Relaxed crystal structures

K3GdF6 (P-3m1), relaxed in r2SCAN+rVV10:
{"group": "P-3m1", "cell": {"a": 3.966, "c": 12.567}, "sites": [["Gd", "1a", 0, 0, 0], ["K", "1b", 0, 0, 0.5], ["K", "2d", "1/3", "2/3", 0.2765], ["F", "2d", "1/3", "2/3", 0.0426], ["F", "2c", 0, 0, 0.1743], ["F", "2d", "1/3", "2/3", 0.6116]]}

Rb3GdF6 (P-3m1), relaxed in r2SCAN+rVV10:
{"group": "P-3m1", "cell": {"a": 4.03, "c": 13.58}, "sites": [["Gd", "1a", 0, 0, 0], ["Rb", "1b", 0, 0, 0.5], ["Rb", "2d", "1/3", "2/3", 0.2686], ["F", "2d", "1/3", "2/3", 0.0361], ["F", "2c", 0, 0, 0.161], ["F", "2d", "1/3", "2/3", 0.6157]]}

Li3GdCl6 (C2/m), relaxed in r2SCAN+rVV10:
{"group": "C2/m", "cell": {"a": 6.505, "b": 11.178, "c": 6.281, "beta": 108.7}, "sites": [["Gd", "2a", 0, 0, 0], ["Li", "4g", 0, 0.3357, 0], ["Li", "2d", 0, 0.5, 0.5], ["Cl", "4i", 0.7318, 0, 0.2457], ["Cl", "8j", 0.2611, 0.1667, 0.2443]]}

Rb3GdF6 (P-3m1), relaxed in r2SCAN:
{"group": "P-3m1", "cell": {"a": 4.053, "c": 13.734}, "sites": [["Gd", "1a", 0, 0, 0], ["Rb", "1b", 0, 0, 0.5], ["Rb", "2d", "1/3", "2/3", 0.2674], ["F", "2d", "1/3", "2/3", 0.0346], ["F", "2c", 0, 0, 0.1595], ["F", "2d", "1/3", "2/3", 0.6162]]}
